Relaxed crystal structures

Li15TlTa16O48 (P-1), relaxed in r2SCANh:
{"group": "P-1", "cell": {"a": 9.849, "b": 10.609, "c": 10.822, "alpha": 77.14, "beta": 66.24, "gamma": 62.54}, "sites": [["Li", "1a", 0, 0, 0], ["Li", "1d", 0.5, 0, 0], ["Li", "1g", 0, 0.5, 0.5], ["Li", "2i", 0.1061, 0.7752, 0.536], ["Li", "2i", 0.152, 0.2575, 0.9919], ["Li", "2i", 0.2362, 0.5163, 0.0126], ["Li", "2i", 0.3297, 0.9869, 0.4606], ["Li", "2i", 0.3425, 0.7566, 0.0029], ["Li", "2i", 0.3735, 0.2478, 0.4743], ["Tl", "1h", 0.5, 0.5, 0.5], ["Ta", "2i", 0.0064, 0.7598, 0.2532], ["Ta", "2i", 0.0889, 0.5335, 0.759], ["Ta", "2i", 0.1588, 0.9624, 0.2427], ["Ta", "2i", 0.2334, 0.7364, 0.7735], ["Ta", "2i", 0.2576, 0.2619, 0.2464], ["Ta", "2i", 0.3376, 0.0335, 0.7534], ["Ta", "2i", 0.4096, 0.4634, 0.2298], ["Ta", "2i", 0.4927, 0.2296, 0.7592], ["O", "2i", 0.0366, 0.3265, 0.3685], ["O", "2i", 0.0607, 0.8877, 0.7036], ["O", "2i", 0.0676, 0.8235, 0.3669], ["O", "2i", 0.0708, 0.3916, 0.6774], ["O", "2i", 0.0859, 0.6524, 0.8943], ["O", "2i", 0.1064, 0.8964, 0.1237], ["O", "2i", 0.1155, 0.1683, 0.8683], ["O", "2i", 0.1307, 0.4026, 0.122], ["O", "2i", 0.2258, 0.6273, 0.647], ["O", "2i", 0.227, 0.6153, 0.1719], ["O", "2i", 0.2292, 0.0975, 0.6253], ["O", "2i", 0.2405, 0.1185, 0.1786], ["O", "2i", 0.2514, 0.399, 0.3653], ["O", "2i", 0.2536, 0.887, 0.836], ["O", "2i", 0.2613, 0.3776, 0.8169], ["O", "2i", 0.2811, 0.8906, 0.3662], ["O", "2i", 0.3643, 0.6046, 0.8928], ["O", "2i", 0.3875, 0.8494, 0.116], ["O", "2i", 0.3926, 0.0962, 0.876], ["O", "2i", 0.4136, 0.3332, 0.1171], ["O", "2i", 0.4283, 0.1141, 0.3204], ["O", "2i", 0.4385, 0.6143, 0.2762], ["O", "2i", 0.4431, 0.1694, 0.6295], ["O", "2i", 0.4573, 0.6811, 0.653]]}

LiTaO3 (P-1), no spin, relaxed in r2SCANh:
{"group": "P-1", "cell": {"a": 9.804, "b": 10.59, "c": 10.772, "alpha": 77.81, "beta": 62.93, "gamma": 62.41}, "sites": [["Li", "1a", 0, 0, 0], ["Li", "1d", 0.5, 0, 0], ["Li", "1g", 0, 0.5, 0.5], ["Li", "2i", 0.1464, 0.7529, 0.5096], ["Li", "2i", 0.1556, 0.2534, 0.99], ["Li", "2i", 0.278, 0.5002, 0.0365], ["Li", "2i", 0.3132, 1.0016, 0.4634], ["Li", "2i", 0.3445, 0.7547, 0.0073], ["Li", "2i", 0.3527, 0.2543, 0.4923], ["Li", "1h", 0.5, 0.5, 0.5], ["Ta", "2i", 0.0002, 0.776, 0.2512], ["Ta", "2i", 0.1012, 0.521, 0.7509], ["Ta", "2i", 0.1478, 0.9784, 0.2508], ["Ta", "2i", 0.2476, 0.723, 0.7519], ["Ta", "2i", 0.2484, 0.2763, 0.2498], ["Ta", "2i", 0.3464, 0.0208, 0.7538], ["Ta", "2i", 0.3996, 0.4786, 0.254], ["Ta", "2i", 0.5015, 0.2227, 0.7491], ["O", "2i", 0.0151, 0.3432, 0.3778], ["O", "2i", 0.081, 0.8695, 0.682], ["O", "2i", 0.0512, 0.8404, 0.3723], ["O", "2i", 0.0802, 0.3734, 0.6788], ["O", "2i", 0.078, 0.6557, 0.8742], ["O", "2i", 0.1092, 0.9115, 0.1229], ["O", "2i", 0.1063, 0.1564, 0.8784], ["O", "2i", 0.1369, 0.4103, 0.1257], ["O", "2i", 0.268, 0.5883, 0.6238], ["O", "2i", 0.24, 0.6272, 0.1754], ["O", "2i", 0.2368, 0.088, 0.6277], ["O", "2i", 0.241, 0.1257, 0.1795], ["O", "2i", 0.2321, 0.4112, 0.3777], ["O", "2i", 0.2617, 0.8711, 0.8239], ["O", "2i", 0.2639, 0.3673, 0.8162], ["O", "2i", 0.2618, 0.9108, 0.3747], ["O", "2i", 0.3654, 0.5874, 0.8728], ["O", "2i", 0.394, 0.8425, 0.1222], ["O", "2i", 0.3911, 0.0882, 0.8769], ["O", "2i", 0.4196, 0.3459, 0.1255], ["O", "2i", 0.4158, 0.129, 0.3231], ["O", "2i", 0.4158, 0.6278, 0.3233], ["O", "2i", 0.4574, 0.1508, 0.6238], ["O", "2i", 0.4838, 0.6571, 0.6217]]}

Li16Ta15SbO48 (Cm), relaxed in r2SCANh:
{"group": "Cm", "cell": {"a": 10.127, "b": 16.952, "c": 10.663, "beta": 118.33}, "sites": [["Li", "4b", 0, 0.1201, 0], ["Li", "4b", 0.0046, 0.372, 0.0102], ["Li", "4b", 0.1265, 0.3731, 0.754], ["Li", "4b", 0.1281, 0.1231, 0.7586], ["Li", "4b", 0.2531, 0.1275, 0.5084], ["Li", "4b", 0.254, 0.3755, 0.5071], ["Li", "4b", 0.3775, 0.1253, 0.2563], ["Li", "4b", 0.3777, 0.3745, 0.2558], ["Ta", "2a", 0.0843, 0, 0.2275], ["Ta", "2a", 0.2388, 0, 0.0352], ["Ta", "2a", 0.334, 0, 0.7276], ["Ta", "2a", 0.485, 0, 0.5341], ["Ta", "2a", 0.5848, 0, 0.229], ["Ta", "2a", 0.7376, 0, 0.0354], ["Ta", "2a", 0.9881, 0, 0.5346], ["Ta", "4b", 0.0171, 0.2502, 0.4782], ["Ta", "4b", 0.1703, 0.2504, 0.2847], ["Ta", "4b", 0.2672, 0.2497, 0.9781], ["Ta", "4b", 0.4206, 0.2497, 0.785], ["Sb", "2a", 0.832, 0, 0.7288], ["O", "2a", 0.0087, 0, 0.9152], ["O", "2a", 0.2312, 0, 0.8533], ["O", "2a", 0.2583, 0, 0.4096], ["O", "2a", 0.4795, 0, 0.3528], ["O", "2a", 0.5102, 0, 0.9081], ["O", "2a", 0.7277, 0, 0.8496], ["O", "2a", 0.7589, 0, 0.4103], ["O", "2a", 0.9798, 0, 0.3518], ["O", "4b", 0.0258, 0.2518, 0.6603], ["O", "4b", 0.0779, 0.1765, 0.3589], ["O", "4b", 0.0793, 0.3241, 0.3613], ["O", "4b", 0.1002, 0.1763, 0.9031], ["O", "4b", 0.1001, 0.3238, 0.9032], ["O", "4b", 0.1557, 0.0738, 0.61], ["O", "4b", 0.1559, 0.4259, 0.61], ["O", "4b", 0.177, 0.0739, 0.1531], ["O", "4b", 0.177, 0.4265, 0.153], ["O", "4b", 0.247, 0.2485, 0.6027], ["O", "4b", 0.2758, 0.2505, 0.1604], ["O", "4b", 0.3284, 0.1758, 0.8597], ["O", "4b", 0.3288, 0.3233, 0.8606], ["O", "4b", 0.3498, 0.1761, 0.4026], ["O", "4b", 0.3504, 0.3237, 0.4034], ["O", "4b", 0.4044, 0.4262, 0.1089], ["O", "4b", 0.4059, 0.0738, 0.1104], ["O", "4b", 0.4263, 0.0738, 0.6514], ["O", "4b", 0.4292, 0.4257, 0.6536], ["O", "4b", 0.4968, 0.247, 0.1029]]}

Li15CuTa16O48 (P-1), relaxed in r2SCANh:
{"group": "P-1", "cell": {"a": 9.803, "b": 10.594, "c": 10.655, "alpha": 77.95, "beta": 64.78, "gamma": 62.48}, "sites": [["Li", "1a", 0, 0, 0], ["Li", "1d", 0.5, 0, 0], ["Li", "1g", 0, 0.5, 0.5], ["Li", "2i", 0.0954, 0.7525, 0.4991], ["Li", "2i", 0.1002, 0.2506, 0.991], ["Li", "2i", 0.2621, 1, 0.5214], ["Li", "2i", 0.3116, 0.5003, 0.9648], ["Li", "2i", 0.3941, 0.754, 0.0065], ["Li", "2i", 0.4007, 0.251, 0.5045], ["Cu", "1h", 0.5, 0.5, 0.5], ["Ta", "2i", 0.0162, 0.2261, 0.7495], ["Ta", "2i", 0.1117, 0.5256, 0.757], ["Ta", "2i", 0.1353, 0.975, 0.2489], ["Ta", "2i", 0.2333, 0.2739, 0.2485], ["Ta", "2i", 0.257, 0.7309, 0.7567], ["Ta", "2i", 0.3674, 0.024, 0.7518], ["Ta", "2i", 0.3778, 0.4755, 0.2553], ["Ta", "2i", 0.4844, 0.7734, 0.2498], ["O", "2i", 0.0005, 0.5932, 0.6282], ["O", "2i", 0.03, 0.878, 0.8286], ["O", "2i", 0.0307, 0.0904, 0.6255], ["O", "2i", 0.0361, 0.3709, 0.8191], ["O", "2i", 0.1208, 0.3404, 0.1221], ["O", "2i", 0.1373, 0.0896, 0.8751], ["O", "2i", 0.1481, 0.6263, 0.3259], ["O", "2i", 0.1488, 0.8399, 0.1235], ["O", "2i", 0.1514, 0.1243, 0.3169], ["O", "2i", 0.1613, 0.5923, 0.8806], ["O", "2i", 0.2065, 0.6667, 0.6337], ["O", "2i", 0.2489, 0.1567, 0.6232], ["O", "2i", 0.2541, 0.8369, 0.3723], ["O", "2i", 0.2804, 0.3402, 0.3772], ["O", "2i", 0.3321, 0.4136, 0.1281], ["O", "2i", 0.342, 0.3751, 0.6875], ["O", "2i", 0.3454, 0.8774, 0.6813], ["O", "2i", 0.3542, 0.1541, 0.8771], ["O", "2i", 0.3649, 0.9077, 0.1225], ["O", "2i", 0.3841, 0.6554, 0.8753], ["O", "2i", 0.4653, 0.1279, 0.179], ["O", "2i", 0.468, 0.6241, 0.1773], ["O", "2i", 0.4701, 0.9059, 0.3753], ["O", "2i", 0.4965, 0.6009, 0.6248]]}

Li15AgTa16O48 (P-1), relaxed in r2SCANh:
{"group": "P-1", "cell": {"a": 9.825, "b": 10.602, "c": 10.907, "alpha": 76.7, "beta": 63.41, "gamma": 62.46}, "sites": [["Li", "1a", 0, 0, 0], ["Li", "1d", 0.5, 0, 0], ["Li", "1g", 0, 0.5, 0.5], ["Li", "2i", 0.1322, 0.7674, 0.5193], ["Li", "2i", 0.1548, 0.2572, 0.9866], ["Li", "2i", 0.2709, 0.5004, 0.0348], ["Li", "2i", 0.3151, 0.9919, 0.4669], ["Li", "2i", 0.3424, 0.7541, 0.0074], ["Li", "2i", 0.3573, 0.2494, 0.488], ["Ag", "1h", 0.5, 0.5, 0.5], ["Ta", "2i", 0.0027, 0.7663, 0.2521], ["Ta", "2i", 0.0954, 0.5304, 0.754], ["Ta", "2i", 0.1531, 0.9682, 0.247], ["Ta", "2i", 0.2378, 0.7344, 0.7657], ["Ta", "2i", 0.252, 0.2674, 0.2488], ["Ta", "2i", 0.3429, 0.0291, 0.7541], ["Ta", "2i", 0.4055, 0.4682, 0.2442], ["Ta", "2i", 0.4982, 0.2282, 0.7521], ["O", "2i", 0.0224, 0.3323, 0.3732], ["O", "2i", 0.0566, 0.8295, 0.3694], ["O", "2i", 0.0726, 0.8823, 0.6925], ["O", "2i", 0.0768, 0.3844, 0.6781], ["O", "2i", 0.0767, 0.6574, 0.8818], ["O", "2i", 0.1089, 0.164, 0.8734], ["O", "2i", 0.1089, 0.9039, 0.1234], ["O", "2i", 0.1359, 0.4057, 0.125], ["O", "2i", 0.2358, 0.0949, 0.6267], ["O", "2i", 0.2363, 0.6202, 0.1736], ["O", "2i", 0.2379, 0.4025, 0.373], ["O", "2i", 0.2422, 0.1201, 0.1804], ["O", "2i", 0.2487, 0.6145, 0.6347], ["O", "2i", 0.2537, 0.8817, 0.8334], ["O", "2i", 0.2633, 0.3741, 0.814], ["O", "2i", 0.267, 0.8983, 0.3731], ["O", "2i", 0.3617, 0.5963, 0.8827], ["O", "2i", 0.3902, 0.0938, 0.8764], ["O", "2i", 0.3925, 0.8439, 0.1207], ["O", "2i", 0.4182, 0.3401, 0.1218], ["O", "2i", 0.4212, 0.1196, 0.3203], ["O", "2i", 0.4234, 0.6196, 0.3014], ["O", "2i", 0.4534, 0.1613, 0.6264], ["O", "2i", 0.4699, 0.6767, 0.6402]]}

Li16Ta15PO48 (Cm), relaxed in r2SCANh:
{"group": "Cm", "cell": {"a": 10.156, "b": 17.18, "c": 10.586, "beta": 118.01}, "sites": [["Li", "4b", 0, 0.1041, 0], ["Li", "4b", 0.0147, 0.3716, 0.043], ["Li", "4b", 0.1357, 0.376, 0.7851], ["Li", "4b", 0.1371, 0.1098, 0.8167], ["Li", "4b", 0.2495, 0.1213, 0.5284], ["Li", "4b", 0.2634, 0.3681, 0.5514], ["Li", "4b", 0.3799, 0.1296, 0.2814], ["Li", "4b", 0.3853, 0.3685, 0.2813], ["Ta", "2a", 0.0486, 0, 0.58], ["Ta", "2a", 0.142, 0, 0.2535], ["Ta", "2a", 0.3114, 0, 0.0762], ["Ta", "2a", 0.3938, 0, 0.7582], ["Ta", "2a", 0.5395, 0, 0.5605], ["Ta", "2a", 0.65, 0, 0.2652], ["Ta", "2a", 0.794, 0, 0.0651], ["Ta", "4b", 0.1249, 0.2541, 0.3175], ["Ta", "4b", 0.2191, 0.2535, 0.0086], ["Ta", "4b", 0.3741, 0.2493, 0.8192], ["Ta", "4b", 0.4703, 0.2494, 0.5109], ["P", "2a", 0.8569, 0, 0.7254], ["O", "2a", 0.1448, 0, 0.4349], ["O", "2a", 0.1726, 0, 0.8937], ["O", "2a", 0.3694, 0, 0.3801], ["O", "2a", 0.4327, 0, 0.9458], ["O", "2a", 0.6398, 0, 0.8776], ["O", "2a", 0.6468, 0, 0.4396], ["O", "2a", 0.8777, 0, 0.3997], ["O", "2a", 0.9224, 0, 0.8894], ["O", "4b", 0.0388, 0.3254, 0.8887], ["O", "4b", 0.0454, 0.1807, 0.8995], ["O", "4b", 0.059, 0.325, 0.4325], ["O", "4b", 0.0612, 0.1785, 0.4334], ["O", "4b", 0.1195, 0.2636, 0.1375], ["O", "4b", 0.1442, 0.2558, 0.6901], ["O", "4b", 0.2094, 0.0734, 0.143], ["O", "4b", 0.2145, 0.4276, 0.1476], ["O", "4b", 0.2188, 0.0727, 0.6815], ["O", "4b", 0.2234, 0.4327, 0.6769], ["O", "4b", 0.2881, 0.1793, 0.3903], ["O", "4b", 0.295, 0.3254, 0.3994], ["O", "4b", 0.3102, 0.1781, 0.9336], ["O", "4b", 0.3112, 0.3249, 0.9311], ["O", "4b", 0.3662, 0.2529, 0.6363], ["O", "4b", 0.3944, 0.2505, 0.1909], ["O", "4b", 0.4465, 0.4347, 0.668], ["O", "4b", 0.4529, 0.0736, 0.6415], ["O", "4b", 0.4723, 0.4286, 0.1629], ["O", "4b", 0.4866, 0.0743, 0.1875]]}

Li16Ta15NbO48 (Cm), relaxed in r2SCANh:
{"group": "Cm", "cell": {"a": 10.131, "b": 16.939, "c": 10.661, "beta": 118.36}, "sites": [["Li", "4b", 0, 0.1234, 0], ["Li", "4b", 0.0013, 0.3743, 0.0025], ["Li", "4b", 0.1264, 0.1245, 0.7526], ["Li", "4b", 0.1256, 0.3737, 0.7504], ["Li", "4b", 0.2511, 0.1249, 0.5016], ["Li", "4b", 0.2512, 0.3749, 0.502], ["Li", "4b", 0.376, 0.125, 0.2517], ["Li", "4b", 0.3768, 0.3755, 0.2523], ["Ta", "2a", 0.0436, 0, 0.5302], ["Ta", "2a", 0.1397, 0, 0.2233], ["Ta", "2a", 0.2938, 0, 0.0302], ["Ta", "2a", 0.3899, 0, 0.7233], ["Ta", "2a", 0.5437, 0, 0.5302], ["Ta", "2a", 0.6404, 0, 0.2235], ["Ta", "2a", 0.8903, 0, 0.7234], ["Ta", "4b", 0.1119, 0.2502, 0.2802], ["Ta", "4b", 0.2086, 0.2501, 0.9735], ["Ta", "4b", 0.362, 0.25, 0.7803], ["Ta", "4b", 0.4585, 0.25, 0.4734], ["Nb", "2a", 0.7927, 0, 0.0296], ["O", "2a", 0.1208, 0, 0.8475], ["O", "2a", 0.1492, 0, 0.4059], ["O", "2a", 0.3702, 0, 0.3482], ["O", "2a", 0.3998, 0, 0.9057], ["O", "2a", 0.6212, 0, 0.8488], ["O", "2a", 0.6492, 0, 0.4058], ["O", "2a", 0.8703, 0, 0.3481], ["O", "2a", 0.9007, 0, 0.9061], ["O", "4b", 0.0291, 0.1762, 0.8556], ["O", "4b", 0.029, 0.3239, 0.8552], ["O", "4b", 0.0504, 0.3239, 0.3982], ["O", "4b", 0.0506, 0.1762, 0.3984], ["O", "4b", 0.1034, 0.2509, 0.098], ["O", "4b", 0.1321, 0.2505, 0.6557], ["O", "4b", 0.2019, 0.0738, 0.1051], ["O", "4b", 0.2019, 0.4263, 0.1057], ["O", "4b", 0.2233, 0.0739, 0.6483], ["O", "4b", 0.2234, 0.4262, 0.6485], ["O", "4b", 0.279, 0.1763, 0.3552], ["O", "4b", 0.2791, 0.324, 0.3555], ["O", "4b", 0.3004, 0.1762, 0.8981], ["O", "4b", 0.3006, 0.3238, 0.8985], ["O", "4b", 0.3533, 0.25, 0.598], ["O", "4b", 0.3822, 0.2498, 0.1557], ["O", "4b", 0.4521, 0.0738, 0.6058], ["O", "4b", 0.4518, 0.4261, 0.6053], ["O", "4b", 0.4734, 0.0738, 0.1483], ["O", "4b", 0.4739, 0.426, 0.1487]]}

NaLi15Ta16O48 (P-1), relaxed in r2SCANh:
{"group": "P-1", "cell": {"a": 9.826, "b": 10.588, "c": 10.783, "alpha": 77.65, "beta": 63.99, "gamma": 62.47}, "sites": [["Na", "1a", 0, 0, 0], ["Li", "1d", 0.5, 0, 0], ["Li", "1g", 0, 0.5, 0.5], ["Li", "1h", 0.5, 0.5, 0.5], ["Li", "2i", 0.1353, 0.2484, 0.0176], ["Li", "2i", 0.1567, 0.746, 0.4929], ["Li", "2i", 0.1774, 0.5024, 0.0383], ["Li", "2i", 0.2244, 0.9996, 0.4638], ["Li", "2i", 0.3441, 0.2451, 0.5123], ["Li", "2i", 0.3723, 0.7394, 0.9771], ["Ta", "2i", 0.0037, 0.2751, 0.7489], ["Ta", "2i", 0.0941, 0.0252, 0.2512], ["Ta", "2i", 0.16, 0.4753, 0.7456], ["Ta", "2i", 0.245, 0.2282, 0.2515], ["Ta", "2i", 0.2613, 0.773, 0.7404], ["Ta", "2i", 0.3449, 0.5267, 0.2521], ["Ta", "2i", 0.4074, 0.9744, 0.7448], ["Ta", "2i", 0.4952, 0.7282, 0.2481], ["O", "2i", 0.0299, 0.8341, 0.8688], ["O", "2i", 0.0504, 0.3445, 0.8746], ["O", "2i", 0.0726, 0.8774, 0.1862], ["O", "2i", 0.0759, 0.3749, 0.1778], ["O", "2i", 0.0784, 0.1566, 0.3759], ["O", "2i", 0.104, 0.6577, 0.3792], ["O", "2i", 0.1112, 0.4099, 0.6233], ["O", "2i", 0.1383, 0.9091, 0.6225], ["O", "2i", 0.2286, 0.5945, 0.1281], ["O", "2i", 0.2402, 0.1302, 0.6848], ["O", "2i", 0.2449, 0.6243, 0.6717], ["O", "2i", 0.2535, 0.3775, 0.3211], ["O", "2i", 0.2527, 0.8979, 0.8681], ["O", "2i", 0.2577, 0.8754, 0.3258], ["O", "2i", 0.259, 0.0915, 0.1245], ["O", "2i", 0.2704, 0.409, 0.8722], ["O", "2i", 0.3593, 0.0933, 0.3759], ["O", "2i", 0.3884, 0.5927, 0.3774], ["O", "2i", 0.3942, 0.3404, 0.6242], ["O", "2i", 0.4252, 0.8445, 0.6192], ["O", "2i", 0.43, 0.12, 0.8193], ["O", "2i", 0.4303, 0.6248, 0.8105], ["O", "2i", 0.4395, 0.6645, 0.13], ["O", "2i", 0.4728, 0.1625, 0.1255]]}
